Relaxed structures from a DFT study of N on O's site in amorphous InGaZnO4

They can include metastable forms and reference structures, such as a clean host or a free molecule. Learned potentials proposed many of the starting structures, and made any amorphous part.

A periodic cell (Ga24In24NO95Zn24, charge +1), relaxed in r2SCAN:
168
Lattice="12.855 0 0 0 12.855 0 0 0 12.855" pbc="T T T"
O 5.245 7.621 0.088
O 0.831 7.686 0.338
In 2.844 7.945 0.336
O 11.231 8.586 0.337
O 8.201 7.474 0.39
O 2.943 9.998 0.585
Zn 4.713 10.853 0.907
O 0.206 10.941 1.046
In 7.954 11.493 0.975
O 0.707 4.021 1.066
Zn 11.22 10.424 1.123
Ga 5.954 0.789 1.153
In 4.962 5.812 1.259
Ga 6.577 8.564 1.26
Ga 10.301 0.946 1.412
Zn 0.665 0.452 1.506
Zn 8.109 3.54 1.476
Zn 2.326 3.106 1.631
In 11.587 4.284 1.557
Zn 12.405 7.505 1.71
O 4.414 1.679 1.782
O 10.018 2.79 1.778
O 6.442 4.546 1.81
Zn 9.212 6.792 1.924
O 11.068 6.209 2.043
O 2.291 12.267 2.023
O 3.33 6.929 2.085
O 7.942 9.679 2.141
O 6.214 12.087 2.123
O 7.063 1.967 2.187
O 11.771 0.324 2.257
O 5.235 9.551 2.282
O 9.102 12.738 2.382
O 3.635 4.283 2.561
O 6.145 7.082 2.619
In 1.435 10.524 2.73
O 8.701 5.013 2.927
O 1.568 1.826 2.964
In 5.443 3.1 3.016
O 10.587 10.344 3.012
O 0.32 8.592 3.165
In 3.337 0.648 3.286
Ga 2.933 5.683 3.443
Ga 7.033 5.683 3.517
Zn 4.581 8.191 3.51
Zn 7.889 0.844 3.596
Ga 9.103 9.371 3.55
O 11.598 4.032 3.767
O 1.164 6.038 3.804
In 6.208 10.823 3.762
Zn 10.977 12.265 3.822
Zn 10.133 2.673 3.869
N 9.166 7.502 3.851
O 2.741 9.36 3.856
Zn 11.916 9.558 4.226
Ga 1.678 7.881 4.31
O 0.079 11.276 4.364
In 10.014 5.653 4.525
O 4.31 12.028 4.456
In 0.325 1.82 4.615
O 4.395 2.038 4.585
O 6.08 4.476 4.556
O 7.911 7.142 4.636
O 11.208 1.269 4.739
O 8.503 2.291 4.725
O 3.497 6.936 4.734
Ga 0.076 4.91 4.755
O 8.036 10.044 4.89
O 6.968 12.58 4.948
O 5.382 9.364 5.09
Zn 3.685 10.37 5.26
O 1.039 3.577 5.526
In 5.253 0.543 5.813
Zn 4.839 3.644 5.807
O 11.738 5.87 5.769
O 10.943 9.049 5.753
O 10.077 11.946 5.869
O 1.093 0.596 6.078
O 8.863 4.859 6.124
O 1.14 8.063 6.053
In 7.079 8.577 6.116
Zn 8.174 11.64 6.101
Ga 0.689 11.697 6.067
Zn 12.138 7.744 6.5
O 2.263 10.869 6.464
Zn 10.529 0.937 6.563
In 7.874 2.938 6.577
O 3.535 4.737 6.551
In 4.057 6.752 6.83
O 6.158 6.771 6.814
Ga 10.747 10.52 6.814
O 5.805 2.335 6.923
Ga 2.026 3.872 7.131
Ga 2.005 9.222 7.18
Ga 7.735 5.785 7.25
O 8.73 1.167 7.417
O 3.905 8.976 7.41
O 12.414 11.01 7.417
O 7.14 10.382 7.486
O 11.841 1.846 7.653
Zn 11.822 5.318 7.719
O 4.705 12.715 7.688
Zn 0.889 1.202 7.976
O 2.547 2.32 7.96
O 0.845 4.934 8.011
O 8.36 7.386 7.988
O 11.638 7.171 8.209
In 5.13 10.742 8.181
O 7.455 4.265 8.275
O 9.77 10.061 8.283
In 4.515 1.869 8.63
O 3.09 6.752 8.659
O 1.287 9.086 8.817
In 10.084 8.073 9.091
Ga 8.558 1.088 9.229
Ga 11.393 2.654 9.213
Ga 8.212 10.643 9.167
O 11.127 4.481 9.3
O 1.031 12.569 9.296
Zn 7.112 7.502 9.453
In 12.728 10.536 9.543
In 1.468 6.017 9.691
In 3.218 8.631 9.666
O 6.888 1.642 9.829
O 3.856 10.579 9.837
Zn 2.794 12.109 9.765
O 6.487 11.201 9.88
O 9.802 2.165 9.997
O 4.78 3.469 9.991
O 8.946 12.247 9.958
O 5.407 8.22 10.055
O 0.006 2.156 10.217
In 6.843 3.83 10.25
O 8.228 9.083 10.318
O 4.079 0.7 10.385
O 11.273 9.115 10.53
O 6.682 5.983 10.65
Ga 11.176 5.513 10.841
O 11.809 12.019 10.827
O 1.901 4.39 10.874
O 12.681 6.591 10.869
O 9.738 6.69 10.93
In 6.072 0.041 11.015
Ga 0.279 0.449 10.998
Zn 6.162 9.65 11.086
O 3.109 7.258 11.238
Ga 3.57 3.834 11.328
Ga 4.999 6.739 11.281
O 0.92 9.715 11.275
Ga 10.114 12.287 11.43
O 1.956 12.389 11.748
Zn 9.733 2.804 11.845
Ga 12.597 8.298 11.772
In 0.518 3.267 11.978
Zn 8.184 5.926 11.984
In 9.525 8.76 12.015
O 8.139 3.95 12.073
Ga 3.297 0.755 12.17
O 11.266 4.154 12.162
O 4.552 5.106 12.194
O 10.073 0.955 12.459
O 2.895 2.508 12.5
Ga 1.51 10.799 12.606
O 7.253 0.369 12.676
O 0.251 1.296 12.679
O 9.673 10.912 12.659
O 6.512 10.111 12.839
O 4.699 12.607 12.772

A periodic cell (Ga24In24NO95Zn24, charge +1), relaxed in HSE06:
168
Lattice="12.855 0 0 0 12.855 0 0 0 12.855" pbc="T T T"
O 5.26 7.612 0.09
O 0.837 7.681 0.323
In 2.838 7.938 0.322
O 11.239 8.608 0.315
O 8.215 7.468 0.371
O 2.982 9.98 0.528
Zn 4.731 10.835 0.883
In 7.952 11.479 0.974
O 0.67 3.992 1.072
Zn 11.217 10.444 1.121
O 0.226 10.893 1.056
Ga 5.963 0.776 1.168
In 4.972 5.814 1.249
Ga 6.586 8.561 1.248
Ga 10.271 0.936 1.402
Zn 0.65 0.453 1.52
Zn 8.106 3.534 1.539
In 11.563 4.298 1.546
Zn 2.296 3.109 1.648
Zn 12.402 7.524 1.694
O 4.419 1.656 1.794
O 10.026 2.783 1.784
O 6.421 4.533 1.812
Zn 9.204 6.796 1.932
O 11.058 6.219 1.977
O 3.338 6.92 2.061
O 7.977 9.65 2.091
O 6.224 12.072 2.125
O 2.265 12.248 2.057
O 11.734 0.25 2.198
O 7.043 1.968 2.214
O 5.262 9.551 2.284
O 9.074 12.743 2.373
O 3.613 4.281 2.565
O 6.143 7.071 2.61
In 1.395 10.526 2.761
O 8.685 5.024 2.932
O 1.563 1.808 2.99
In 5.412 3.102 3.009
O 10.573 10.335 3.016
O 0.3 8.582 3.183
In 3.339 0.636 3.275
Ga 2.93 5.697 3.429
Ga 7.018 5.679 3.52
Zn 4.577 8.191 3.49
Ga 9.086 9.363 3.535
Zn 7.887 0.85 3.612
O 11.549 4.097 3.765
O 1.167 6.037 3.813
O 2.721 9.352 3.831
In 6.179 10.837 3.767
Zn 11.005 12.261 3.82
Zn 10.173 2.659 3.874
N 9.14 7.498 3.873
Zn 11.891 9.553 4.228
Ga 1.667 7.879 4.318
O 0.062 11.274 4.388
O 6.062 4.468 4.54
In 9.994 5.659 4.54
O 4.304 12.037 4.456
O 4.385 2.03 4.582
O 7.897 7.157 4.624
O 11.271 1.265 4.725
In 0.383 1.812 4.678
Ga 0.055 4.922 4.748
O 3.49 6.94 4.727
O 8.55 2.275 4.751
O 7.999 10.041 4.857
O 6.949 12.584 4.958
O 5.364 9.372 5.077
Zn 3.661 10.37 5.231
O 1.018 3.599 5.539
In 5.241 0.551 5.811
Zn 4.833 3.638 5.803
O 11.727 5.875 5.773
O 10.946 9.064 5.771
O 10.069 11.95 5.883
O 1.114 0.569 6.112
O 8.824 4.868 6.107
O 1.14 8.067 6.059
In 7.045 8.585 6.094
Zn 8.167 11.619 6.078
Ga 0.68 11.681 6.092
O 2.249 10.842 6.445
Zn 12.132 7.746 6.5
Zn 10.532 0.954 6.551
In 7.869 2.942 6.575
O 3.539 4.746 6.552
In 4.057 6.755 6.826
O 6.152 6.791 6.812
Ga 10.744 10.53 6.83
O 5.8 2.331 6.923
Ga 2.031 3.891 7.138
Ga 2.017 9.208 7.19
Ga 7.723 5.793 7.253
O 8.748 1.212 7.426
O 3.915 8.978 7.409
O 12.402 11.021 7.443
O 7.124 10.367 7.482
O 11.858 1.85 7.652
Zn 11.851 5.336 7.737
O 4.709 12.718 7.676
Zn 0.901 1.199 8.003
O 2.558 2.333 7.951
O 0.864 4.933 8.044
O 8.36 7.369 8.007
O 11.627 7.184 8.208
In 5.138 10.758 8.182
O 7.439 4.268 8.263
O 9.747 10.052 8.273
In 4.507 1.867 8.629
O 3.067 6.77 8.638
O 1.318 9.128 8.832
In 10.081 8.077 9.087
Ga 8.573 1.097 9.23
Ga 11.41 2.655 9.21
Ga 8.212 10.646 9.17
O 11.14 4.478 9.3
O 1.047 12.565 9.32
Zn 7.119 7.506 9.468
In 12.735 10.541 9.559
In 1.498 6.004 9.72
In 3.242 8.626 9.654
O 6.912 1.645 9.844
O 3.877 10.566 9.824
Zn 2.807 12.093 9.803
O 6.497 11.225 9.877
O 8.959 12.25 9.944
O 9.829 2.155 9.991
O 4.785 3.447 10.007
O 5.411 8.219 10.064
O 0.012 2.152 10.226
In 6.842 3.833 10.237
O 8.231 9.094 10.328
O 4.096 0.697 10.385
O 11.272 9.117 10.512
O 6.674 5.978 10.643
Ga 11.191 5.52 10.831
O 11.811 12.028 10.828
O 1.909 4.381 10.902
O 12.696 6.596 10.854
O 9.756 6.698 10.917
In 6.088 0.059 11.02
Ga 0.288 0.445 11.006
Zn 6.167 9.668 11.071
O 3.122 7.262 11.227
Ga 3.581 3.825 11.346
Ga 5.01 6.744 11.287
O 0.902 9.731 11.286
Ga 10.116 12.293 11.424
Zn 9.73 2.813 11.826
Ga 12.598 8.304 11.762
O 1.974 12.384 11.765
In 0.51 3.262 11.982
O 8.136 3.954 12.027
Zn 8.195 5.925 11.956
In 9.534 8.76 12.011
Ga 3.311 0.756 12.17
O 11.275 4.16 12.152
O 4.546 5.115 12.195
O 10.066 0.96 12.451
O 2.919 2.503 12.515
Ga 1.528 10.791 12.618
O 9.669 10.919 12.649
O 7.252 0.356 12.688
O 0.287 1.295 12.677
O 6.509 10.111 12.832
O 4.713 12.619 12.77

A periodic cell (Ga24In24NO95Zn24, net moment 1 μB), relaxed in r2SCAN:
168
Lattice="12.855 0 0 0 12.855 0 0 0 12.855" pbc="T T T"
O 5.436 7.539 0.17
O 11.283 8.665 0.33
O 8.256 7.472 0.428
O 0.879 7.79 0.377
In 2.893 7.951 0.438
O 2.996 10.02 0.556
Zn 4.762 10.834 0.89
In 7.947 11.568 0.939
O 0.858 4.009 0.98
O 0.223 11.027 1.009
Ga 5.866 0.782 1.133
Zn 11.244 10.469 1.119
Zn 8.013 3.379 1.165
In 5.137 5.781 1.336
Ga 6.671 8.562 1.277
O 11.177 6.07 1.423
Zn 0.715 0.465 1.468
Ga 10.32 1.037 1.466
In 11.71 4.137 1.465
Zn 2.462 3.092 1.6
O 9.916 2.871 1.723
Zn 12.393 7.48 1.694
O 4.378 1.732 1.808
Zn 9.424 6.675 1.846
O 6.657 4.553 1.94
O 7.039 1.917 2.139
O 3.49 6.918 2.119
O 6.143 12.059 2.066
O 2.3 12.249 2.078
O 7.922 9.792 2.159
O 5.27 9.48 2.275
O 11.845 0.566 2.351
O 9.113 12.792 2.376
O 3.765 4.3 2.579
In 1.378 10.529 2.741
O 6.326 7.072 2.812
O 1.588 1.852 2.901
O 10.612 10.521 3.007
In 5.527 3.081 3.088
O 0.269 8.572 3.162
In 3.301 0.676 3.335
O 8.931 5.16 3.289
N 9.833 7.758 3.424
Ga 3.018 5.679 3.468
Ga 9.141 9.476 3.479
Zn 7.949 0.907 3.62
O 11.813 3.83 3.601
Zn 4.655 8.143 3.552
Ga 7.156 5.64 3.711
O 1.237 6.057 3.728
In 6.224 10.797 3.725
O 2.725 9.338 3.809
Zn 10.917 12.364 3.827
Zn 9.934 3.095 3.857
Zn 11.829 9.51 4.22
Ga 1.666 7.875 4.293
O 0.027 11.226 4.332
In 0.079 1.892 4.357
O 4.345 12.027 4.436
O 4.431 2.018 4.613
Ga 0.08 4.919 4.622
O 10.927 1.391 4.692
O 8.312 2.491 4.686
O 6.082 4.444 4.658
O 3.541 6.924 4.774
In 9.902 6.213 4.872
O 8.047 9.899 4.899
O 7.029 12.544 4.905
O 5.377 9.377 5.096
Zn 3.662 10.379 5.202
O 1.046 3.555 5.35
O 7.811 6.68 5.361
O 11.849 6.002 5.598
In 5.307 0.499 5.812
O 11.03 8.956 5.841
O 0.877 0.667 5.899
Zn 4.785 3.634 5.868
O 10.055 11.901 5.868
Ga 0.639 11.742 5.994
O 1.239 8.077 6.065
Zn 8.165 11.524 6.09
In 6.994 8.521 6.184
O 2.241 10.946 6.394
Zn 10.495 0.942 6.528
O 9.483 4.864 6.526
In 7.847 2.919 6.623
O 3.46 4.723 6.607
Zn 12.312 7.702 6.648
Ga 10.758 10.484 6.811
In 3.927 6.762 6.912
O 5.769 2.298 6.954
Ga 1.892 3.818 6.999
Ga 7.924 5.825 7.125
Ga 2.02 9.324 7.18
O 5.983 6.918 7.27
O 8.7 1.152 7.407
O 3.866 9.006 7.435
O 12.405 11.059 7.383
Zn 11.362 5.185 7.527
O 7.139 10.357 7.494
O 11.781 1.832 7.651
O 4.697 12.667 7.667
O 0.577 4.809 7.796
Zn 0.808 1.17 7.855
O 2.464 2.28 7.852
O 8.366 7.387 8.042
O 7.384 4.332 8.127
O 11.571 7.021 8.222
In 5.11 10.693 8.22
O 9.797 10.055 8.301
In 4.406 1.865 8.572
O 2.843 6.799 8.689
O 1.201 9.124 8.761
Zn 6.73 7.303 9.111
In 10.055 8.04 9.128
Ga 8.578 1.074 9.225
Ga 11.426 2.67 9.215
Ga 8.232 10.629 9.181
O 1.002 12.574 9.238
O 11.143 4.48 9.354
In 1.147 5.911 9.436
In 12.687 10.555 9.519
Zn 2.758 12.094 9.693
O 6.924 1.669 9.827
In 3.067 8.618 9.779
O 3.777 10.554 9.822
O 4.755 3.48 9.919
O 6.48 11.184 9.879
O 9.838 2.127 9.987
O 8.941 12.248 9.978
O 5.367 8.229 10.102
O 0.059 2.147 10.169
In 6.815 3.834 10.155
O 4.074 0.678 10.307
O 8.283 9.141 10.378
O 11.314 9.093 10.513
O 6.659 5.946 10.597
O 1.908 4.444 10.727
O 11.804 12.027 10.821
Ga 11.18 5.491 10.911
O 12.684 6.577 10.918
In 6.068 0.044 10.974
Ga 0.287 0.449 10.961
O 9.759 6.683 10.973
Zn 6.334 9.561 11.075
O 0.974 9.714 11.238
Ga 3.574 3.94 11.258
Ga 5.039 6.759 11.355
O 3.211 7.302 11.37
Ga 10.12 12.308 11.447
O 1.958 12.389 11.697
Zn 9.776 2.793 11.809
Ga 12.641 8.306 11.777
In 0.629 3.257 11.906
Zn 8.159 5.976 11.921
O 8.136 3.943 12.024
In 9.562 8.77 12.035
Ga 3.287 0.781 12.068
O 11.34 4.031 12.1
O 4.605 5.085 12.251
O 2.925 2.542 12.385
O 10.087 0.959 12.503
O 0.276 1.295 12.643
Ga 1.55 10.798 12.586
O 7.217 0.415 12.655
O 9.683 10.945 12.681
O 4.673 12.651 12.729
O 6.542 10.117 12.836

A periodic cell (Ga24In24NO95Zn24, net moment 1 μB), relaxed in HSE06:
168
Lattice="12.855 0 0 0 12.855 0 0 0 12.855" pbc="T T T"
O 5.538 7.504 0.175
O 11.276 8.663 0.331
O 8.274 7.448 0.395
O 0.857 7.748 0.372
In 2.85 7.932 0.434
O 3.021 9.99 0.536
Zn 4.772 10.806 0.867
In 7.954 11.588 0.906
O 0.836 3.995 0.976
O 0.234 10.977 1.019
Ga 5.853 0.755 1.147
Ga 6.723 8.64 1.145
Zn 11.234 10.488 1.109
Zn 7.988 3.341 1.151
Ga 10.278 1.033 1.441
In 5.213 5.795 1.373
Zn 0.691 0.481 1.47
In 11.7 4.148 1.468
Zn 2.443 3.11 1.624
O 11.164 6.069 1.575
O 9.913 2.871 1.709
Zn 12.39 7.492 1.709
O 4.37 1.704 1.829
Zn 9.382 6.67 1.863
O 6.659 4.497 1.978
O 8.046 9.754 1.969
O 3.528 6.916 2.072
O 6.143 12.018 2.052
O 2.262 12.246 2.084
O 7.012 1.887 2.16
O 11.797 0.491 2.256
O 5.372 9.44 2.263
O 9.072 12.795 2.346
O 3.769 4.295 2.618
In 1.333 10.547 2.769
O 1.562 1.85 2.921
O 6.27 6.924 2.975
O 10.603 10.53 3.007
In 5.505 3.051 3.094
O 0.244 8.592 3.19
In 3.269 0.671 3.322
O 8.945 5.1 3.378
Ga 3.02 5.716 3.424
N 9.727 7.767 3.449
Ga 9.11 9.514 3.419
Zn 4.701 8.116 3.54
Zn 7.935 0.878 3.632
O 11.841 3.821 3.596
O 1.246 6.085 3.665
In 6.147 10.824 3.742
Zn 9.934 3.134 3.846
Ga 7.174 5.55 3.828
O 2.704 9.343 3.76
Zn 10.979 12.373 3.808
Zn 11.803 9.539 4.23
Ga 1.657 7.891 4.295
O 0.001 11.264 4.348
In 0.117 1.937 4.427
O 4.3 12.021 4.417
O 4.388 1.998 4.616
Ga 0.093 4.956 4.568
O 11.003 1.359 4.674
O 8.414 2.391 4.745
O 6.197 4.254 4.753
O 3.503 6.941 4.756
O 7.951 9.901 4.795
In 9.953 6.236 4.861
O 6.958 12.552 4.93
O 5.33 9.382 5.082
Zn 3.611 10.362 5.175
O 1.043 3.615 5.365
O 11.917 6.098 5.51
O 7.85 6.622 5.458
In 5.219 0.477 5.822
O 11.018 8.995 5.85
O 0.911 0.682 5.926
Zn 4.723 3.619 5.862
O 10.003 11.899 5.892
Ga 0.615 11.77 6.013
O 1.26 8.104 6.076
In 6.944 8.485 6.13
Zn 8.123 11.489 6.06
O 2.206 10.952 6.362
Zn 10.441 0.983 6.495
O 9.688 4.919 6.537
In 7.695 2.842 6.576
O 3.452 4.757 6.609
Zn 12.311 7.742 6.632
Ga 10.747 10.511 6.829
In 3.871 6.806 6.888
O 5.673 2.268 6.982
Ga 1.889 3.863 7.009
Ga 8.161 5.764 7.177
O 5.884 7.027 7.233
Ga 2.004 9.362 7.2
O 8.665 1.173 7.41
O 3.841 9.055 7.446
O 12.394 11.077 7.405
Zn 11.444 5.227 7.54
O 7.126 10.315 7.467
O 11.766 1.831 7.644
O 4.64 12.647 7.668
O 0.605 4.859 7.831
Zn 0.797 1.184 7.877
O 2.442 2.324 7.865
O 7.44 4.296 8.072
O 8.359 7.311 8.134
O 11.561 7.073 8.206
In 5.119 10.695 8.202
O 9.779 10.037 8.294
In 4.344 1.865 8.6
O 2.84 6.825 8.689
O 1.242 9.185 8.802
Zn 6.636 7.207 9.037
In 10.049 8.047 9.14
Ga 8.586 1.087 9.219
Ga 11.422 2.681 9.199
Ga 8.245 10.639 9.174
O 1.034 12.583 9.253
O 11.173 4.489 9.361
In 1.202 5.908 9.486
In 12.692 10.559 9.546
Zn 2.778 12.061 9.726
O 6.94 1.668 9.845
In 3.119 8.621 9.771
O 3.834 10.543 9.842
O 6.503 11.222 9.837
O 4.76 3.462 9.948
O 9.835 2.155 9.97
O 8.967 12.262 9.952
In 6.823 3.807 10.129
O 5.379 8.193 10.114
O 0.046 2.158 10.171
O 4.081 0.677 10.32
O 8.307 9.184 10.402
O 11.314 9.1 10.514
O 6.639 5.893 10.568
O 1.935 4.439 10.765
O 11.817 12.048 10.806
Ga 0.307 0.455 10.946
Ga 11.201 5.504 10.896
O 12.699 6.592 10.902
In 6.067 0.048 10.973
O 9.783 6.69 10.972
Zn 6.352 9.571 11.002
Ga 3.603 3.937 11.306
O 0.953 9.725 11.272
Ga 5.059 6.749 11.38
O 3.241 7.324 11.383
Ga 10.132 12.324 11.425
O 1.978 12.374 11.708
Zn 9.788 2.816 11.792
Ga 12.634 8.315 11.781
In 0.627 3.259 11.904
Zn 8.165 5.971 11.865
O 8.129 3.935 12.011
In 9.574 8.782 12.038
Ga 3.286 0.781 12.08
O 11.35 4.064 12.113
O 4.607 5.103 12.295
O 2.952 2.54 12.411
O 10.072 0.974 12.476
O 0.333 1.3 12.617
Ga 1.568 10.794 12.609
O 7.196 0.415 12.655
O 9.697 10.97 12.655
O 4.675 12.657 12.73
O 6.515 10.158 12.766

A periodic cell (Ga24In24NO95Zn24, charge -1), relaxed in r2SCAN:
168
Lattice="12.855 0 0 0 12.855 0 0 0 12.855" pbc="T T T"
O 5.475 7.52 0.17
O 11.27 8.704 0.322
O 8.271 7.481 0.443
O 0.832 7.782 0.42
In 2.839 7.943 0.459
O 3.025 10.007 0.499
Zn 4.762 10.821 0.883
In 7.948 11.575 0.933
O 0.862 4.01 0.977
O 0.207 11.036 1.016
Ga 5.857 0.778 1.134
Zn 11.212 10.492 1.142
Zn 8.008 3.366 1.152
O 11.132 6.066 1.242
In 5.155 5.782 1.342
Ga 6.681 8.561 1.26
In 11.706 4.159 1.449
Zn 0.718 0.448 1.467
Ga 10.326 1.047 1.488
Zn 2.462 3.091 1.601
O 9.909 2.884 1.712
Zn 12.28 7.509 1.73
O 4.364 1.723 1.813
O 6.673 4.548 1.946
Zn 9.474 6.754 1.911
O 7.026 1.913 2.139
O 3.498 6.912 2.113
O 7.913 9.783 2.14
O 6.13 12.046 2.053
O 2.267 12.209 2.136
O 5.277 9.466 2.269
O 9.08 12.819 2.334
O 11.86 0.591 2.37
O 3.774 4.297 2.578
O 6.333 7.057 2.829
In 1.274 10.527 2.818
O 1.589 1.852 2.897
O 10.555 10.581 2.987
In 5.529 3.078 3.09
O 0.321 8.561 3.158
In 3.289 0.67 3.345
O 8.963 5.168 3.336
N 10.158 7.846 3.396
Ga 9.139 9.386 3.43
Ga 3.031 5.678 3.47
Zn 7.98 0.911 3.623
O 11.81 3.846 3.582
Zn 4.663 8.145 3.551
Ga 7.18 5.634 3.727
In 6.244 10.784 3.711
Zn 9.881 3.22 3.841
O 1.258 6.047 3.753
O 2.73 9.352 3.807
Zn 10.977 12.315 3.865
Zn 11.622 9.215 4.103
In 0.041 1.886 4.324
Ga 1.689 7.878 4.301
O 12.774 11.163 4.371
O 4.363 12.041 4.432
O 4.432 2.02 4.617
Ga 0.076 4.917 4.627
O 10.898 1.38 4.685
O 8.3 2.504 4.679
O 6.088 4.437 4.662
O 3.574 6.92 4.771
In 9.921 6.37 4.857
O 8.043 9.854 4.865
O 7.051 12.533 4.897
O 5.367 9.395 5.095
Zn 3.656 10.402 5.177
O 1.029 3.533 5.341
O 7.796 6.679 5.381
O 11.872 6.008 5.613
In 5.332 0.5 5.803
O 0.849 0.648 5.872
Zn 4.778 3.64 5.865
O 11.072 8.914 5.928
O 10.052 11.887 5.908
Ga 0.6 11.72 5.982
O 1.313 8.037 6.094
Zn 8.179 11.47 6.06
In 6.966 8.512 6.174
O 2.224 10.95 6.37
Zn 10.49 0.943 6.522
O 9.528 4.913 6.502
In 7.836 2.923 6.613
O 3.446 4.723 6.603
Zn 12.378 7.679 6.675
Ga 10.781 10.467 6.819
In 3.909 6.769 6.922
O 5.765 2.304 6.954
Ga 1.884 3.798 6.985
Ga 7.977 5.824 7.123
Ga 2.036 9.34 7.184
O 5.964 6.943 7.291
O 8.702 1.178 7.407
O 12.405 11.08 7.418
Zn 11.355 5.182 7.511
O 3.874 9.018 7.453
O 7.146 10.339 7.487
O 11.78 1.822 7.658
O 4.716 12.666 7.655
Zn 0.801 1.146 7.83
O 2.464 2.257 7.828
O 0.569 4.771 7.795
O 7.408 4.337 8.12
O 8.389 7.369 8.065
In 5.118 10.693 8.214
O 11.662 6.996 8.273
O 9.809 10.039 8.314
In 4.401 1.858 8.564
O 2.819 6.801 8.698
O 1.22 9.15 8.768
Zn 6.742 7.298 9.117
In 10.096 8.021 9.116
Ga 8.583 1.079 9.22
Ga 11.434 2.676 9.217
Ga 8.244 10.619 9.178
O 1.015 12.581 9.245
O 11.146 4.486 9.36
In 1.094 5.923 9.414
In 12.686 10.553 9.534
Zn 2.757 12.074 9.71
O 6.928 1.673 9.825
In 3.071 8.616 9.794
O 3.796 10.55 9.83
O 4.756 3.483 9.906
O 6.489 11.191 9.866
O 9.847 2.12 9.991
O 8.947 12.252 9.969
O 5.365 8.219 10.106
O 0.065 2.148 10.172
In 6.82 3.838 10.151
O 4.074 0.675 10.299
O 8.27 9.138 10.379
O 11.317 9.087 10.511
O 6.667 5.942 10.605
O 1.903 4.459 10.71
O 11.807 12.035 10.822
Ga 11.177 5.486 10.937
O 12.683 6.569 10.949
In 6.068 0.044 10.97
Ga 0.295 0.451 10.961
O 9.757 6.681 10.966
Zn 6.329 9.565 11.065
Ga 3.57 3.956 11.241
O 0.965 9.71 11.258
Ga 5.041 6.76 11.365
O 3.216 7.31 11.395
Ga 10.12 12.318 11.445
O 1.964 12.379 11.704
Zn 9.78 2.783 11.815
Ga 12.631 8.303 11.802
In 0.64 3.262 11.901
Zn 8.166 5.982 11.944
O 8.14 3.94 12.018
In 9.554 8.771 12.027
Ga 3.285 0.788 12.058
O 11.354 3.998 12.083
O 4.606 5.082 12.251
O 2.932 2.551 12.368
O 10.109 0.959 12.515
O 7.21 0.426 12.648
O 0.305 1.294 12.643
Ga 1.547 10.793 12.612
O 9.665 10.951 12.658
O 4.668 12.66 12.725
O 6.535 10.127 12.823
